Relaxed surfaces of SRa3Pd2 (Cmmm)

Miller indices refer to the conventional cell with roughly a = 4.7 Å, b = 19.8 Å, c = 4.6 Å. A slab's termination, or an adsorbate's site, needn't be the most stable one. Unless it was free, the lattice is the bulk crystal's, which may come from another functional.

A (010) slab (4 Pd, 6 Ra and 2 S atoms), relaxed in r2SCAN with the first 4 atoms held:
12
Lattice="4.5475 0 0 0 4.6687 0 0 0 32.4396" pbc="T T F"
Pd 2.274 0 13.767
Ra 0 2.334 14.59
Ra 2.274 0 17.85
S 0 2.334 17.85
S 0 0 8.016
Ra 2.274 2.334 8.113
Ra 0 0 11.23
Pd 2.274 2.334 12.027
Ra 0 2.334 21.147
Pd 2.274 0 22.099
Pd 2.274 2.334 23.574
Ra 0 0 24.631
